Relaxed structures from a DFT study of the Σ17 (223)[1-10] symmetric tilt grain boundary in fcc Al

They can include metastable forms and reference structures, such as a clean host or a free molecule. Learned potentials proposed many of the starting structures, and made any amorphous part.

One form of the boundary (Al54), relaxed in r2SCAN:
{"group": "Pnnm", "cell": {"a": 11.646, "b": 26.855, "c": 2.825}, "sites": [["Al", "2d", 0, 0.5, 0.5], ["Al", "4g", 0.0297, 0.5909, 0], ["Al", "4g", 0.04, 0.2286, 0], ["Al", "4g", 0.0529, 0.6828, 0.5], ["Al", "4g", 0.0573, 0.129, 0.5], ["Al", "4g", 0.0877, 0.0372, 0], ["Al", "4g", 0.1176, 0.947, 0.5], ["Al", "4g", 0.1449, 0.8574, 0], ["Al", "4g", 0.1462, 0.3352, 0], ["Al", "4g", 0.1704, 0.7714, 0.5], ["Al", "4g", 0.176, 0.4269, 0.5], ["Al", "4g", 0.2056, 0.5175, 0], ["Al", "4g", 0.2346, 0.6075, 0.5], ["Al", "4g", 0.2348, 0.1957, 0.5]]}

One form of the boundary (Al54), relaxed in r2SCAN:
{"group": "Pnnm", "cell": {"a": 11.646, "b": 26.855, "c": 2.825}, "sites": [["Al", "2d", 0, 0.5, 0.5], ["Al", "4g", 0.0297, 0.5909, 0], ["Al", "4g", 0.04, 0.2286, 0], ["Al", "4g", 0.0529, 0.6828, 0.5], ["Al", "4g", 0.0573, 0.129, 0.5], ["Al", "4g", 0.0877, 0.0372, 0], ["Al", "4g", 0.1176, 0.947, 0.5], ["Al", "4g", 0.1449, 0.8574, 0], ["Al", "4g", 0.1462, 0.3352, 0], ["Al", "4g", 0.1704, 0.7714, 0.5], ["Al", "4g", 0.176, 0.4269, 0.5], ["Al", "4g", 0.2056, 0.5175, 0], ["Al", "4g", 0.2346, 0.6075, 0.5], ["Al", "4g", 0.2348, 0.1957, 0.5]]}

One form of the boundary (Al56), relaxed in r2SCAN:
{"group": "Pmc2_1", "cell": {"a": 2.825, "b": 11.646, "c": 27.691}, "sites": [["Al", "2a", 0, 0.0028, 0.1468], ["Al", "2a", 0, 0.0593, 0.974], ["Al", "2a", 0, 0.1175, 0.4039], ["Al", "2a", 0, 0.1188, 0.8024], ["Al", "2a", 0, 0.1763, 0.5798], ["Al", "2a", 0, 0.1872, 0.2296], ["Al", "2a", 0, 0.235, 0.0445], ["Al", "2a", 0, 0.2932, 0.3324], ["Al", "2a", 0, 0.2953, 0.8674], ["Al", "2a", 0, 0.3525, 0.5091], ["Al", "2a", 0, 0.4059, 0.6853], ["Al", "2a", 0, 0.4124, 0.1131], ["Al", "2a", 0, 0.4707, 0.94], ["Al", "2a", 0, 0.4772, 0.2709], ["Al", "2b", 0.5, 0.0226, 0.7296], ["Al", "2b", 0.5, 0.0294, 0.0606], ["Al", "2b", 0.5, 0.0877, 0.8874], ["Al", "2b", 0.5, 0.094, 0.3153], ["Al", "2b", 0.5, 0.1473, 0.4915], ["Al", "2b", 0.5, 0.2048, 0.1332], ["Al", "2b", 0.5, 0.2067, 0.6682], ["Al", "2b", 0.5, 0.2651, 0.9561], ["Al", "2b", 0.5, 0.3131, 0.771], ["Al", "2b", 0.5, 0.3235, 0.4208], ["Al", "2b", 0.5, 0.3813, 0.1981], ["Al", "2b", 0.5, 0.3824, 0.5967], ["Al", "2b", 0.5, 0.4409, 0.0265], ["Al", "2b", 0.5, 0.4974, 0.8538]]}

One form of the boundary (Al58), relaxed in r2SCAN:
{"group": "Pmc2_1", "cell": {"a": 2.825, "b": 11.646, "c": 28.833}, "sites": [["Al", "2a", 0, 0.0024, 0.1472], ["Al", "2a", 0, 0.0529, 0.9778], ["Al", "2a", 0, 0.0994, 0.812], ["Al", "2a", 0, 0.1237, 0.4021], ["Al", "2a", 0, 0.1779, 0.5734], ["Al", "2a", 0, 0.1823, 0.2253], ["Al", "2a", 0, 0.2305, 0.0478], ["Al", "2a", 0, 0.2338, 0.7331], ["Al", "2a", 0, 0.2868, 0.8832], ["Al", "2a", 0, 0.3059, 0.3345], ["Al", "2a", 0, 0.356, 0.5082], ["Al", "2a", 0, 0.4067, 0.1135], ["Al", "2a", 0, 0.4163, 0.676], ["Al", "2a", 0, 0.4673, 0.9445], ["Al", "2a", 0, 0.495, 0.2718], ["Al", "2b", 0.5, 0.0264, 0.0624], ["Al", "2b", 0.5, 0.027, 0.7303], ["Al", "2b", 0.5, 0.0806, 0.8944], ["Al", "2b", 0.5, 0.1095, 0.3118], ["Al", "2b", 0.5, 0.1509, 0.4892], ["Al", "2b", 0.5, 0.2046, 0.1344], ["Al", "2b", 0.5, 0.2053, 0.6546], ["Al", "2b", 0.5, 0.259, 0.9643], ["Al", "2b", 0.5, 0.3124, 0.8039], ["Al", "2b", 0.5, 0.3268, 0.4227], ["Al", "2b", 0.5, 0.383, 0.201], ["Al", "2b", 0.5, 0.386, 0.5923], ["Al", "2b", 0.5, 0.4368, 0.0287], ["Al", "2b", 0.5, 0.4959, 0.8599]]}

The cleaved cell (Al54), relaxed in r2SCAN:
54
Lattice="2.8246 0 0 0 11.6463 0 0 0 39.8552" pbc="T T F"
Al 0.707 6.707 6.937
Al 2.119 9.066 7.391
Al 0.707 11.441 7.854
Al 2.119 2.159 8.32
Al 0.707 4.552 8.698
Al 2.119 6.996 9.344
Al 0.707 9.395 9.823
Al 2.119 0.153 10.303
Al 0.707 2.547 10.759
Al 2.119 4.929 11.196
Al 0.707 7.352 11.749
Al 2.119 9.755 12.236
Al 0.707 0.534 12.726
Al 2.119 2.933 13.203
Al 0.707 5.326 13.664
Al 2.119 7.737 14.211
Al 0.707 10.131 14.659
Al 2.119 0.903 15.185
Al 0.707 3.297 15.654
Al 2.119 5.692 16.103
Al 0.707 8.112 16.686
Al 2.119 10.474 17.067
Al 0.707 1.269 17.664
Al 2.119 3.584 18.122
Al 0.707 6.063 18.46
Al 2.119 8.325 19.351
Al 0.707 10.779 19.367
Al 0.707 2.502 20.505
Al 2.119 4.956 20.488
Al 2.119 0.24 21.395
Al 0.707 9.407 21.733
Al 2.119 7.092 22.191
Al 0.707 4.651 22.788
Al 2.119 2.289 23.169
Al 0.707 11.516 23.752
Al 2.119 9.12 24.201
Al 0.707 6.726 24.671
Al 2.119 4.308 25.196
Al 0.707 1.914 25.644
Al 2.119 11.15 26.192
Al 0.707 8.757 26.652
Al 2.119 6.358 27.129
Al 0.707 3.931 27.619
Al 2.119 1.529 28.106
Al 0.707 10.753 28.66
Al 2.119 8.371 29.096
Al 0.707 5.977 29.552
Al 2.119 3.572 30.032
Al 0.707 1.173 30.511
Al 2.119 10.375 31.157
Al 0.707 7.982 31.535
Al 2.119 5.618 32.001
Al 0.707 3.243 32.464
Al 2.119 0.884 32.918
